Relaxed structures from a DFT study of C on Al's site at the I2 stacking fault on (0001) in AlN (P63mc)

They can include metastable forms and reference structures, such as a clean host or a free molecule. Learned potentials proposed many of the starting structures, and made any amorphous part.

A guest at one site (Al119CN120, charge +1), relaxed in r2SCAN:
240
Lattice="9.3213 -5.3817 0 0 10.7633 0 -1.5536 -0.8969 24.9637" pbc="T T T"
N 4.661 -2.691 1.874
N 7.767 -2.69 1.874
N 0.001 0 1.873
N 3.108 0 1.874
N 6.215 0.001 1.874
N 1.554 2.691 1.874
N 4.663 2.692 1.876
N 7.769 2.691 1.874
N 0 5.382 1.874
N 3.108 5.382 1.874
N 6.215 5.382 1.874
N 1.554 8.071 1.874
Al 6.214 -3.588 2.468
Al 1.554 -0.897 2.465
Al 4.662 -0.897 2.466
Al 7.768 -0.896 2.469
Al 0 1.794 2.465
Al 3.108 1.794 2.466
Al 6.216 1.794 2.469
Al 1.554 4.485 2.466
Al 4.662 4.486 2.469
Al 7.768 4.485 2.466
Al 0 7.175 2.468
Al 3.108 7.175 2.469
N 6.213 -3.587 4.373
N 1.554 -0.898 4.368
N 4.661 -0.897 4.368
N 7.767 -0.895 4.373
N 0 1.795 4.368
N 3.109 1.795 4.368
N 6.217 1.794 4.373
N 1.554 4.484 4.368
N 4.663 4.487 4.373
N 7.769 4.485 4.368
N 0 7.174 4.373
N 3.109 7.174 4.373
Al 4.66 -2.688 4.962
Al 7.767 -2.69 4.957
Al 0.001 0 4.954
Al 3.108 0 4.954
Al 6.212 0 4.962
Al 1.554 2.691 4.954
Al 4.663 2.692 4.957
Al 7.77 2.694 4.962
Al 0.002 5.379 4.962
Al 3.106 5.379 4.962
Al 6.218 5.382 4.962
Al 1.554 8.071 4.957
N 4.656 -2.684 6.87
N 7.766 -2.689 6.862
N 0.005 0.002 6.859
N 3.104 0.002 6.859
N 6.206 0.001 6.87
N 1.554 2.687 6.859
N 4.664 2.693 6.862
N 7.774 2.698 6.87
N 0.004 5.374 6.87
N 3.104 5.374 6.87
N 6.224 5.383 6.87
N 1.554 8.07 6.862
Al 6.211 -3.583 7.448
Al 1.554 -0.899 7.438
Al 7.763 -0.896 7.448
Al -0.002 1.795 7.438
Al 3.11 1.795 7.438
Al 6.219 1.799 7.448
Al 4.668 4.486 7.448
Al 0.003 7.17 7.448
Al 3.106 7.17 7.448
Al 4.648 -0.889 7.462
Al 1.554 4.469 7.462
Al 7.783 4.493 7.462
N 1.554 -0.905 9.347
N -0.007 1.798 9.347
N 3.115 1.798 9.347
N 6.202 -3.575 9.35
N 4.62 -0.873 9.39
N 7.751 -0.892 9.35
N 6.227 1.807 9.35
N 1.554 4.437 9.39
N 4.679 4.489 9.35
N 7.81 4.509 9.39
N 0.006 7.159 9.35
N 3.103 7.159 9.35
Al 4.642 -2.685 9.937
Al 7.755 -2.683 9.928
Al 6.2 0.015 9.937
Al 4.675 2.699 9.928
Al 7.788 2.697 9.937
Al -0.004 5.362 9.937
Al 3.113 5.362 9.937
Al 6.23 5.396 9.937
Al 1.554 8.057 9.928
Al 0.054 0.031 9.952
Al 3.055 0.031 9.952
Al 1.554 2.63 9.952
N 4.621 -2.658 11.849
N 7.757 -2.684 11.839
N 6.167 0.019 11.849
N 4.673 2.698 11.839
N 7.808 2.724 11.849
N 0.009 5.331 11.849
N 3.1 5.331 11.849
N 6.263 5.4 11.849
N 1.554 8.059 11.839
N 0.257 0.148 11.941
N 2.851 0.149 11.941
N 1.554 2.395 11.941
Al 7.768 0.897 12.45
Al 4.661 6.279 12.45
Al 7.817 -4.451 12.467
Al 3.054 -1.769 12.467
Al 6.196 -1.783 12.451
C 1.554 0.897 12.458
Al 4.613 0.931 12.467
Al -0.004 3.529 12.467
Al 3.113 3.529 12.467
Al 6.234 3.599 12.451
Al 1.554 6.257 12.451
Al 0.054 8.995 12.467
N 1.554 0.897 14.045
N 7.772 -4.488 14.349
N 3.109 -1.789 14.349
N 6.217 -1.795 14.349
N 4.658 0.894 14.349
N 7.768 0.897 14.348
N 0.005 3.587 14.349
N 3.103 3.587 14.349
N 6.213 3.587 14.349
N 1.554 6.281 14.349
N 4.661 6.279 14.348
N -0.001 8.975 14.349
Al 1.554 -0.892 14.902
Al 0.005 1.792 14.902
Al 3.104 1.792 14.902
Al 6.214 -3.587 14.963
Al 4.667 -0.9 14.964
Al 7.768 -0.896 14.963
Al 6.215 1.794 14.963
Al 1.554 4.491 14.964
Al 4.662 4.485 14.963
Al 7.763 4.482 14.964
Al 0 7.175 14.963
Al 3.108 7.175 14.963
N 6.219 -3.589 16.849
N 1.554 -0.871 16.797
N 4.664 -0.898 16.847
N 7.771 -0.899 16.849
N 0.023 1.781 16.798
N 3.085 1.781 16.797
N 6.211 1.793 16.849
N 1.554 4.488 16.847
N 4.658 4.482 16.849
N 7.766 4.484 16.847
N 0.001 7.18 16.849
N 3.107 7.18 16.849
Al 7.777 -4.485 17.439
Al 3.104 -1.786 17.439
Al 4.653 0.897 17.439
Al 0.005 3.581 17.439
Al 3.103 3.581 17.439
Al 0.004 8.977 17.439
Al 6.216 -1.795 17.455
Al 1.554 0.897 17.455
Al 7.768 0.897 17.455
Al 6.213 3.587 17.455
Al 1.554 6.281 17.455
Al 4.661 6.279 17.455
N 7.775 -4.481 19.333
N 3.102 -1.79 19.333
N 6.214 -1.793 19.344
N 1.554 0.897 19.339
N 4.655 0.901 19.333
N 7.768 0.897 19.345
N 0.001 3.581 19.333
N 3.107 3.581 19.333
N 6.216 3.589 19.344
N 1.554 6.277 19.344
N 4.661 6.279 19.344
N 0.007 8.974 19.333
Al 6.217 -3.588 19.945
Al 4.658 -0.895 19.942
Al 7.77 -0.898 19.945
Al 6.213 1.794 19.945
Al 1.554 4.481 19.942
Al 4.66 4.483 19.945
Al 7.772 4.487 19.942
Al 0.001 7.178 19.945
Al 3.107 7.178 19.945
Al 1.554 -0.896 19.951
Al 0.001 1.794 19.951
Al 3.107 1.794 19.951
N 6.216 -3.589 21.839
N 1.554 -0.896 21.842
N 4.66 -0.896 21.837
N 7.77 -0.898 21.839
N 0.002 1.794 21.842
N 3.107 1.794 21.842
N 6.213 1.793 21.839
N 1.554 4.484 21.838
N 4.66 4.484 21.839
N 7.77 4.486 21.838
N 0.001 7.178 21.839
N 3.108 7.178 21.839
Al 7.768 -4.485 22.444
Al 3.108 -1.793 22.444
Al 6.215 -1.794 22.44
Al 1.554 0.897 22.446
Al 4.661 0.897 22.444
Al 7.769 0.897 22.44
Al 0.001 3.588 22.444
Al 3.107 3.588 22.444
Al 6.215 3.588 22.44
Al 1.554 6.279 22.44
Al 4.661 6.279 22.44
Al 0 8.97 22.444
N 7.768 -4.484 24.34
N 3.108 -1.794 24.34
N 6.215 -1.793 24.338
N 1.555 0.897 24.342
N 4.661 0.897 24.34
N 7.769 0.897 24.338
N 0.001 3.588 24.34
N 3.108 3.588 24.34
N 6.215 3.588 24.338
N 1.554 6.278 24.338
N 4.661 6.279 24.338
N 0.001 8.97 24.34
Al 6.214 -3.587 24.937
Al 1.554 -0.897 24.938
Al 4.662 -0.897 24.938
Al 7.768 -0.897 24.937
Al 0.001 1.794 24.938
Al 3.109 1.795 24.939
Al 6.215 1.794 24.937
Al 1.555 4.485 24.938
Al 4.662 4.485 24.937
Al 7.768 4.485 24.937
Al 0.001 7.175 24.937
Al 3.108 7.175 24.937

A guest at one site (Al119CN120, charge +1), relaxed in r2SCAN:
240
Lattice="9.3213 -5.3817 0 0 10.7633 0 -1.5536 -0.8969 24.9637" pbc="T T T"
N 4.66 -2.691 1.886
N 7.765 -2.69 1.878
N 0 0 1.877
N 3.109 0.001 1.878
N 6.214 0 1.884
N 1.556 2.692 1.878
N 4.661 2.691 1.886
N 7.768 2.688 1.878
N 0 5.381 1.886
N 3.107 5.381 1.884
N 6.212 5.383 1.878
N 1.553 8.07 1.878
Al 6.215 -3.589 2.472
Al 1.557 -0.899 2.459
Al 4.66 -0.895 2.473
Al 7.767 -0.899 2.473
Al 0 1.797 2.459
Al 3.106 1.793 2.472
Al 6.216 1.794 2.473
Al 1.555 4.483 2.473
Al 4.662 4.486 2.473
Al 7.764 4.483 2.459
Al 0 7.176 2.472
Al 3.105 7.175 2.473
N 6.217 -3.59 4.383
N 1.557 -0.899 4.36
N 4.658 -0.894 4.382
N 7.767 -0.901 4.382
N 0 1.798 4.36
N 3.104 1.792 4.383
N 6.219 1.795 4.382
N 1.555 4.48 4.382
N 4.664 4.488 4.382
N 7.764 4.483 4.36
N 0 7.179 4.383
N 3.103 7.176 4.382
Al 0 0 4.915
Al 4.661 -2.691 4.96
Al 7.775 -2.696 4.966
Al 3.099 -0.004 4.966
Al 6.214 0 4.966
Al 1.546 2.685 4.966
Al 4.661 2.691 4.96
Al 7.769 2.7 4.966
Al 0 5.382 4.96
Al 3.107 5.382 4.966
Al 6.222 5.378 4.966
Al 1.552 8.081 4.966
N 0 0 6.798
N 4.661 -2.691 6.862
N 7.787 -2.71 6.886
N 3.081 -0.007 6.886
N 6.214 0 6.875
N 1.535 2.672 6.886
N 4.66 2.69 6.862
N 7.775 2.717 6.886
N 0 5.382 6.862
N 3.107 5.382 6.875
N 6.24 5.375 6.886
N 1.547 8.098 6.886
Al 6.212 -3.586 7.449
Al 4.649 -0.896 7.447
Al 7.773 -0.908 7.447
Al 3.11 1.795 7.449
Al 6.221 1.804 7.447
Al 1.548 4.474 7.447
Al 4.673 4.485 7.447
Al 0 7.172 7.449
Al 3.1 7.185 7.447
Al 1.499 -0.866 7.455
Al 0 1.731 7.454
Al 7.822 4.516 7.455
N 6.2 -3.58 9.345
N 4.612 -0.883 9.346
N 7.78 -0.947 9.346
N 3.121 1.802 9.345
N 6.251 1.829 9.346
N 1.541 4.435 9.346
N 4.71 4.499 9.346
N 0 7.159 9.345
N 3.07 7.211 9.346
N 1.292 -0.746 9.428
N 0 1.492 9.428
N 8.029 4.636 9.428
Al 4.643 -2.681 9.941
Al 7.764 -2.748 9.948
Al 3.059 0.032 9.948
Al 6.214 0 9.928
Al 1.557 2.633 9.948
Al 4.678 2.701 9.941
Al 7.819 2.716 9.948
Al 0 5.361 9.941
Al 3.107 5.381 9.928
Al 6.262 5.414 9.948
Al 1.502 8.098 9.948
C 0 0 9.952
N 0 0 11.532
N 4.664 -2.693 11.839
N 7.775 -2.692 11.832
N 3.102 -0.006 11.832
N 6.214 0 11.829
N 1.546 2.69 11.832
N 4.657 2.689 11.839
N 7.765 2.698 11.832
N 0 5.385 11.839
N 3.107 5.381 11.829
N 6.219 5.376 11.832
N 1.556 8.079 11.832
Al 7.769 -4.485 12.386
Al 6.216 -1.792 12.448
Al 1.553 0.896 12.386
Al 4.661 0.894 12.448
Al 7.765 0.898 12.448
Al 3.105 3.589 12.448
Al 1.556 6.279 12.448
Al 4.66 6.276 12.448
Al 0 8.97 12.386
Al 3.113 -1.798 12.453
Al 0 3.595 12.453
Al 6.208 3.584 12.453
N 7.79 -4.498 14.29
N 3.111 -1.796 14.348
N 6.221 -1.795 14.345
N 1.532 0.884 14.29
N 4.656 0.892 14.345
N 7.766 0.903 14.345
N 0 3.592 14.348
N 3.1 3.586 14.345
N 6.211 3.585 14.348
N 1.556 6.285 14.345
N 4.665 6.273 14.345
N 0 8.994 14.29
Al 6.226 -3.595 14.944
Al 1.554 -0.897 14.944
Al 0 1.794 14.944
Al 3.095 1.787 14.944
Al 7.767 4.484 14.944
Al 0 7.189 14.944
Al 4.664 -0.901 14.964
Al 7.77 -0.892 14.964
Al 6.209 1.793 14.964
Al 1.552 4.49 14.964
Al 4.657 4.48 14.964
Al 3.113 7.174 14.964
N 6.223 -3.593 16.838
N 1.551 -0.896 16.838
N 0 1.791 16.838
N 3.099 1.789 16.838
N 7.77 4.486 16.838
N 0 7.185 16.838
N 4.662 -0.899 16.853
N 7.769 -0.895 16.853
N 6.212 1.794 16.853
N 1.552 4.487 16.853
N 4.659 4.482 16.853
N 3.11 7.175 16.853
Al 7.771 -4.487 17.453
Al 3.106 -1.793 17.452
Al 6.217 -1.797 17.452
Al 1.55 0.895 17.453
Al 4.657 0.896 17.452
Al 7.769 0.9 17.453
Al 0 3.586 17.452
Al 3.104 3.585 17.452
Al 6.215 3.588 17.453
Al 1.552 6.282 17.452
Al 4.665 6.278 17.453
Al 0 8.973 17.453
N 7.769 -4.486 19.347
N 3.105 -1.793 19.347
N 6.214 -1.796 19.347
N 1.552 0.896 19.347
N 4.659 0.897 19.347
N 7.769 0.898 19.348
N 0 3.585 19.347
N 3.107 3.586 19.347
N 6.216 3.589 19.348
N 1.552 6.279 19.347
N 4.662 6.279 19.348
N 0 8.971 19.347
Al 4.66 -0.897 19.949
Al 7.768 -0.897 19.948
Al 6.214 1.794 19.949
Al 1.553 4.484 19.949
Al 4.661 4.484 19.949
Al 3.107 7.176 19.948
Al 6.215 -3.588 19.952
Al 1.554 -0.897 19.952
Al 0 1.793 19.952
Al 3.106 1.793 19.951
Al 7.768 4.485 19.952
Al 0 7.176 19.952
N 6.215 -3.588 21.849
N 1.554 -0.897 21.849
N 4.661 -0.897 21.847
N 7.768 -0.897 21.847
N 0 1.794 21.849
N 3.107 1.793 21.848
N 6.214 1.793 21.847
N 1.553 4.485 21.847
N 4.66 4.484 21.847
N 7.768 4.485 21.849
N 0 7.176 21.849
N 3.107 7.175 21.847
Al 7.768 -4.485 22.447
Al 3.108 -1.795 22.446
Al 6.215 -1.793 22.446
Al 1.554 0.897 22.447
Al 4.66 0.896 22.446
Al 7.768 0.896 22.445
Al 0 3.589 22.446
Al 3.106 3.587 22.446
Al 6.214 3.587 22.446
Al 1.554 6.278 22.446
Al 4.66 6.278 22.445
Al 0 8.969 22.447
N 7.768 -4.484 24.348
N 3.108 -1.795 24.348
N 6.214 -1.793 24.347
N 1.555 0.897 24.347
N 4.66 0.896 24.347
N 7.768 0.896 24.346
N 0 3.589 24.348
N 3.106 3.587 24.347
N 6.213 3.587 24.347
N 1.555 6.278 24.347
N 4.66 6.279 24.346
N 0.001 8.969 24.348
Al 6.213 -3.587 24.939
Al 1.555 -0.896 24.939
Al 4.661 -0.897 24.943
Al 7.768 -0.897 24.943
Al 0.001 1.795 24.939
Al 3.107 1.794 24.943
Al 6.214 1.792 24.939
Al 1.554 4.485 24.943
Al 4.659 4.485 24.939
Al 7.768 4.484 24.938
Al 0 7.174 24.939
Al 3.107 7.175 24.943

A guest at one site (Al119CN120, charge +1), relaxed in r2SCAN:
240
Lattice="9.3213 -5.3817 0 0 10.7633 0 -1.5536 -0.8969 24.9637" pbc="T T T"
N 4.661 -2.691 1.865
N 7.768 -2.691 1.866
N 0.001 0 1.865
N 3.108 0 1.867
N 6.214 0 1.867
N 1.555 2.691 1.867
N 4.661 2.691 1.869
N 7.768 2.691 1.867
N 0.001 5.382 1.865
N 3.108 5.381 1.867
N 6.215 5.381 1.867
N 1.554 8.072 1.866
Al 6.215 -3.587 2.464
Al 1.554 -0.897 2.464
Al 4.661 -0.897 2.465
Al 7.769 -0.897 2.463
Al 0 1.794 2.464
Al 3.108 1.794 2.466
Al 6.215 1.794 2.466
Al 1.554 4.485 2.465
Al 4.661 4.485 2.466
Al 7.769 4.485 2.464
Al 0.001 7.175 2.464
Al 3.108 7.176 2.463
N 6.215 -3.588 4.365
N 1.554 -0.897 4.364
N 4.661 -0.897 4.365
N 7.768 -0.897 4.363
N 0.001 1.794 4.364
N 3.108 1.794 4.366
N 6.215 1.794 4.365
N 1.554 4.485 4.365
N 4.662 4.485 4.365
N 7.769 4.485 4.364
N 0.001 7.175 4.365
N 3.108 7.175 4.363
Al 4.66 -2.691 4.958
Al 7.769 -2.69 4.957
Al 0.001 0 4.957
Al 3.108 0 4.958
Al 6.214 0 4.957
Al 1.554 2.691 4.958
Al 4.661 2.691 4.959
Al 7.768 2.692 4.958
Al 0 5.381 4.958
Al 3.108 5.381 4.957
Al 6.216 5.381 4.958
Al 1.555 8.072 4.957
N 4.659 -2.692 6.861
N 7.768 -2.689 6.86
N 0.003 0.001 6.859
N 3.108 0 6.862
N 6.213 0.001 6.859
N 1.554 2.691 6.862
N 4.661 2.691 6.862
N 7.768 2.693 6.861
N -0.002 5.38 6.861
N 3.108 5.379 6.859
N 6.217 5.38 6.861
N 1.556 8.071 6.86
Al 6.215 -3.588 7.445
Al 1.554 -0.898 7.449
Al 4.662 -0.898 7.449
Al 0 1.794 7.449
Al 3.108 1.794 7.448
Al 6.216 1.794 7.449
Al 1.553 4.485 7.449
Al 4.662 4.485 7.449
Al 0.001 7.176 7.445
Al 7.764 -0.894 7.451
Al 7.773 4.487 7.451
Al 3.108 7.17 7.451
N 6.215 -3.588 9.346
N 0.001 7.175 9.346
N 1.555 -0.901 9.356
N 4.66 -0.9 9.356
N 7.756 -0.89 9.36
N -0.002 1.797 9.356
N 3.108 1.794 9.356
N 6.217 1.797 9.356
N 1.55 4.485 9.356
N 4.665 4.485 9.356
N 7.781 4.492 9.36
N 3.108 7.161 9.36
Al 4.661 -2.699 9.935
Al 7.761 -2.687 9.935
Al 3.108 -0.003 9.934
Al 1.551 2.692 9.934
Al 4.664 2.692 9.934
Al 7.776 2.695 9.935
Al -0.007 5.386 9.935
Al 6.222 5.386 9.935
Al 1.554 8.064 9.935
Al 0.014 0.008 9.952
Al 6.201 0.008 9.952
Al 3.108 5.366 9.952
N 4.658 -2.709 11.852
N 7.755 -2.679 11.852
N 0.041 0.023 11.895
N 3.108 -0.008 11.856
N 6.175 0.023 11.895
N 1.547 2.695 11.856
N 4.668 2.695 11.856
N 7.782 2.703 11.852
N 3.108 5.335 11.895
N -0.017 5.388 11.852
N 6.232 5.388 11.852
N 1.558 8.055 11.852
Al 3.108 -1.812 12.443
Al -0.015 3.597 12.443
Al 6.23 3.597 12.443
Al 7.783 -4.47 12.455
Al 6.195 -1.788 12.455
Al 1.605 0.927 12.472
Al 4.61 0.927 12.472
Al 7.753 0.912 12.455
Al 3.108 3.529 12.472
Al 1.549 6.258 12.455
Al 4.667 6.258 12.455
Al 0.021 8.975 12.455
N 7.818 -4.464 14.366
N 3.108 -1.814 14.351
N 6.172 -1.761 14.366
N 7.719 0.918 14.366
N -0.017 3.598 14.351
N 6.232 3.598 14.351
N 1.561 6.226 14.366
N 4.654 6.226 14.366
N 0.043 9.002 14.366
N 1.808 1.044 14.463
N 4.407 1.044 14.463
N 3.108 3.294 14.463
Al 6.215 -3.588 14.965
Al 1.614 -0.878 14.983
Al 4.601 -0.878 14.983
Al 7.746 -0.884 14.966
Al 0.047 1.836 14.983
C 3.108 1.794 14.984
Al 6.168 1.836 14.983
Al 1.541 4.423 14.983
Al 4.675 4.423 14.983
Al 7.791 4.498 14.966
Al 3.108 7.149 14.966
Al 0.001 7.176 14.965
N 3.108 1.794 16.55
N 6.215 -3.588 16.851
N 1.563 -0.9 16.853
N 4.652 -0.9 16.853
N 7.763 -0.894 16.853
N 0.003 1.803 16.853
N 6.213 1.803 16.853
N 1.547 4.478 16.853
N 4.668 4.478 16.853
N 7.774 4.488 16.853
N 0.001 7.176 16.851
N 3.108 7.169 16.853
Al 1.556 0.898 17.387
Al 4.659 0.898 17.387
Al 3.108 3.585 17.387
Al 7.769 -4.483 17.454
Al 3.108 -1.806 17.464
Al 6.213 -1.794 17.454
Al 7.768 0.899 17.454
Al -0.01 3.594 17.464
Al 6.225 3.594 17.464
Al 1.553 6.277 17.454
Al 4.663 6.277 17.454
Al 0.003 8.969 17.454
N 7.772 -4.483 19.341
N 3.108 -1.798 19.343
N 6.211 -1.791 19.341
N 1.576 0.91 19.285
N 4.639 0.91 19.285
N 7.764 0.899 19.341
N -0.003 3.59 19.343
N 3.108 3.563 19.285
N 6.219 3.59 19.343
N 1.555 6.274 19.341
N 4.661 6.274 19.341
N 0.004 8.972 19.341
Al 6.215 -3.588 19.947
Al 1.559 -0.89 19.931
Al 4.657 -0.89 19.931
Al 7.765 -0.895 19.949
Al 0.009 1.794 19.931
Al 3.108 1.794 19.943
Al 6.206 1.794 19.931
Al 1.558 4.477 19.931
Al 4.657 4.477 19.931
Al 7.772 4.487 19.949
Al 0.001 7.176 19.947
Al 3.108 7.172 19.949
N 6.215 -3.588 21.836
N 1.554 -0.889 21.824
N 4.661 -0.889 21.824
N 7.769 -0.897 21.837
N 0.007 1.79 21.824
N 3.108 1.794 21.828
N 6.208 1.791 21.824
N 1.56 4.481 21.824
N 4.655 4.481 21.824
N 7.768 4.484 21.837
N 0.001 7.176 21.836
N 3.108 7.176 21.837
Al 7.771 -4.484 22.437
Al 3.108 -1.79 22.433
Al 6.213 -1.792 22.437
Al 1.555 0.897 22.442
Al 4.66 0.897 22.442
Al 7.766 0.898 22.437
Al 0.004 3.586 22.433
Al 3.108 3.587 22.442
Al 6.212 3.586 22.433
Al 1.555 6.276 22.437
Al 4.661 6.276 22.437
Al 0.003 8.971 22.437
N 7.77 -4.483 24.331
N 3.108 -1.793 24.329
N 6.213 -1.793 24.331
N 1.555 0.898 24.333
N 4.66 0.898 24.333
N 7.767 0.898 24.331
N 0.002 3.587 24.329
N 3.108 3.587 24.333
N 6.214 3.587 24.329
N 1.554 6.276 24.331
N 4.662 6.277 24.331
N 0.003 8.97 24.331
Al 6.215 -3.588 24.932
Al 1.555 -0.897 24.935
Al 4.66 -0.897 24.935
Al 7.768 -0.897 24.931
Al 0.001 1.795 24.935
Al 3.108 1.794 24.938
Al 6.215 1.795 24.935
Al 1.554 4.484 24.935
Al 4.662 4.484 24.935
Al 7.769 4.485 24.931
Al 0.001 7.176 24.932
Al 3.108 7.175 24.931

A guest at one site (Al119CN120, charge +1), relaxed in r2SCAN:
240
Lattice="9.3213 -5.3817 0 0 10.7633 0 -1.5536 -0.8969 24.9637" pbc="T T T"
N 4.662 -2.687 1.889
N 7.771 -2.695 1.889
N 0.003 0.001 1.891
N 3.107 -0.004 1.869
N 6.212 0.001 1.891
N 1.551 2.692 1.869
N 4.664 2.692 1.869
N 7.765 2.687 1.889
N 0.005 5.38 1.889
N 3.107 5.378 1.891
N 6.21 5.38 1.889
N 1.552 8.076 1.889
Al 3.107 1.793 2.426
Al 6.215 -3.588 2.473
Al 1.561 -0.892 2.474
Al 4.654 -0.892 2.474
Al 7.769 -0.898 2.467
Al 0.009 1.797 2.474
Al 6.206 1.797 2.474
Al 1.555 4.475 2.474
Al 4.66 4.475 2.474
Al 7.767 4.484 2.467
Al 0 7.175 2.473
Al 3.107 7.176 2.467
N 3.107 1.793 4.312
N 6.215 -3.588 4.383
N 1.572 -0.879 4.393
N 4.642 -0.879 4.393
N 7.769 -0.898 4.369
N 0.026 1.8 4.393
N 6.189 1.8 4.393
N 1.561 4.458 4.393
N 4.654 4.458 4.393
N 7.767 4.483 4.369
N 0 7.175 4.383
N 3.107 7.176 4.369
Al 4.656 -2.68 4.956
Al 7.78 -2.693 4.956
Al -0.004 -0.003 4.954
Al 6.219 -0.003 4.954
Al 3.107 0.06 4.964
Al 1.606 2.66 4.965
Al 4.609 2.66 4.964
Al 7.756 2.689 4.956
Al 0.008 5.371 4.956
Al 3.107 5.386 4.954
Al 6.207 5.371 4.956
Al 1.559 8.083 4.956
N -0.02 -0.012 6.847
N 6.234 -0.012 6.847
N 3.107 5.404 6.847
N 7.819 -2.708 6.855
N 4.65 -2.639 6.855
N 3.107 0.299 6.941
N 1.813 2.54 6.941
N 4.401 2.54 6.941
N 7.717 2.673 6.855
N 0.04 5.345 6.855
N 6.175 5.345 6.855
N 1.565 8.124 6.855
Al 6.214 -3.588 7.436
Al 7.79 -0.91 7.449
Al 7.746 4.472 7.449
Al 0 7.175 7.436
Al 3.107 7.2 7.449
Al 1.541 -0.837 7.456
Al 4.674 -0.837 7.456
Al 0.046 1.751 7.456
C 3.107 1.793 7.468
Al 6.169 1.751 7.456
Al 1.613 4.465 7.456
Al 4.602 4.465 7.456
N 3.107 1.793 9.031
N 6.214 -3.588 9.325
N 1.547 -0.89 9.329
N 4.668 -0.89 9.329
N 7.775 -0.902 9.336
N 0.004 1.784 9.329
N 6.211 1.784 9.329
N 1.564 4.486 9.329
N 4.651 4.486 9.329
N 7.761 4.48 9.336
N 0 7.175 9.325
N 3.107 7.183 9.336
Al 4.665 -2.688 9.932
Al 7.769 -2.696 9.932
Al -0.01 -0.007 9.944
Al 3.107 -0.001 9.865
Al 6.225 -0.007 9.944
Al 1.553 2.69 9.865
Al 4.661 2.691 9.865
Al 7.767 2.685 9.932
Al 0.005 5.383 9.932
Al 3.107 5.393 9.944
Al 6.21 5.383 9.932
Al 1.55 8.075 9.932
N 4.664 -2.684 11.831
N 7.773 -2.698 11.831
N -0.006 -0.004 11.837
N 3.107 0.025 11.773
N 6.22 -0.004 11.837
N 1.576 2.677 11.773
N 4.639 2.677 11.773
N 7.763 2.684 11.831
N 0.008 5.38 11.831
N 3.107 5.388 11.837
N 6.207 5.38 11.831
N 1.551 8.079 11.831
Al 3.107 -1.78 12.429
Al 1.553 0.896 12.428
Al 4.661 0.896 12.428
Al 0.013 3.58 12.429
Al 3.107 3.588 12.428
Al 6.202 3.58 12.429
Al 7.763 -4.49 12.453
Al 6.221 -1.797 12.453
Al 7.774 0.892 12.453
Al 1.555 6.285 12.453
Al 4.66 6.285 12.453
Al -0.006 8.966 12.453
N 3.107 -1.784 14.334
N 1.556 0.897 14.332
N 4.659 0.897 14.332
N 0.009 3.582 14.334
N 3.107 3.585 14.332
N 6.205 3.582 14.334
N 7.765 -4.488 14.352
N 6.218 -1.796 14.352
N 7.771 0.894 14.352
N 1.555 6.282 14.352
N 4.66 6.282 14.352
N -0.003 8.968 14.352
Al 6.214 -3.589 14.968
Al 1.552 -0.895 14.959
Al 4.663 -0.895 14.958
Al 7.775 -0.902 14.961
Al 0.002 1.79 14.959
Al 3.107 1.793 14.955
Al 6.213 1.79 14.958
Al 1.557 4.484 14.958
Al 4.658 4.484 14.958
Al 7.761 4.48 14.961
Al 0 7.175 14.968
Al 3.107 7.183 14.961
N 6.214 -3.589 16.86
N 1.554 -0.896 16.854
N 4.661 -0.896 16.854
N 7.772 -0.9 16.855
N 0.002 1.792 16.854
N 3.107 1.793 16.851
N 6.213 1.792 16.853
N 1.555 4.483 16.854
N 4.659 4.483 16.853
N 7.765 4.482 16.856
N 0 7.175 16.86
N 3.107 7.179 16.855
Al 7.768 -4.487 17.457
Al 3.108 -1.792 17.458
Al 6.215 -1.794 17.457
Al 1.555 0.897 17.457
Al 4.66 0.897 17.457
Al 7.768 0.895 17.457
Al 0.002 3.586 17.458
Al 3.108 3.586 17.457
Al 6.212 3.586 17.458
Al 1.555 6.278 17.457
Al 4.66 6.278 17.457
Al -0.001 8.969 17.457
N 7.768 -4.486 19.356
N 3.108 -1.794 19.356
N 6.215 -1.794 19.355
N 1.554 0.896 19.355
N 4.661 0.896 19.355
N 7.767 0.896 19.355
N 0.001 3.587 19.356
N 3.108 3.587 19.355
N 6.214 3.586 19.355
N 1.554 6.278 19.355
N 4.66 6.277 19.355
N 0 8.969 19.356
Al 6.214 -3.588 19.953
Al 1.554 -0.898 19.953
Al 4.662 -0.898 19.953
Al 7.768 -0.898 19.954
Al 0 1.793 19.953
Al 3.108 1.793 19.954
Al 6.215 1.793 19.954
Al 1.554 4.484 19.953
Al 4.661 4.484 19.954
Al 7.767 4.483 19.953
Al 0 7.174 19.953
Al 3.107 7.174 19.954
N 6.214 -3.588 21.855
N 1.554 -0.898 21.854
N 4.662 -0.898 21.854
N 7.767 -0.897 21.855
N 0 1.793 21.854
N 3.108 1.794 21.855
N 6.215 1.794 21.855
N 1.554 4.485 21.854
N 4.662 4.484 21.855
N 7.767 4.483 21.854
N 0 7.174 21.855
N 3.107 7.174 21.855
Al 7.767 -4.486 22.446
Al 3.109 -1.795 22.446
Al 1.554 0.896 22.445
Al 4.662 0.895 22.447
Al 7.768 0.896 22.45
Al 0 3.588 22.446
Al 3.107 3.589 22.447
Al 4.661 6.278 22.45
Al -0.001 8.968 22.446
Al 6.215 -1.795 22.451
Al 6.214 3.587 22.451
Al 1.554 6.278 22.451
N 7.766 -4.487 24.349
N 3.11 -1.795 24.349
N 1.554 0.896 24.349
N 4.663 0.895 24.35
N 0.001 3.589 24.349
N 3.107 3.589 24.35
N -0.002 8.968 24.349
N 6.215 -1.795 24.357
N 7.768 0.896 24.355
N 6.214 3.587 24.357
N 1.554 6.278 24.357
N 4.661 6.278 24.355
Al 3.109 -3.587 24.944
Al 6.215 -3.59 24.944
Al -1.552 -0.897 24.944
Al 1.554 -0.901 24.931
Al 4.66 -0.897 24.944
Al -0.003 1.795 24.931
Al 3.11 1.795 24.931
Al 6.214 1.791 24.944
Al -1.551 4.484 24.944
Al 1.554 4.483 24.944
Al 4.659 4.484 24.944
Al -0.001 7.177 24.944
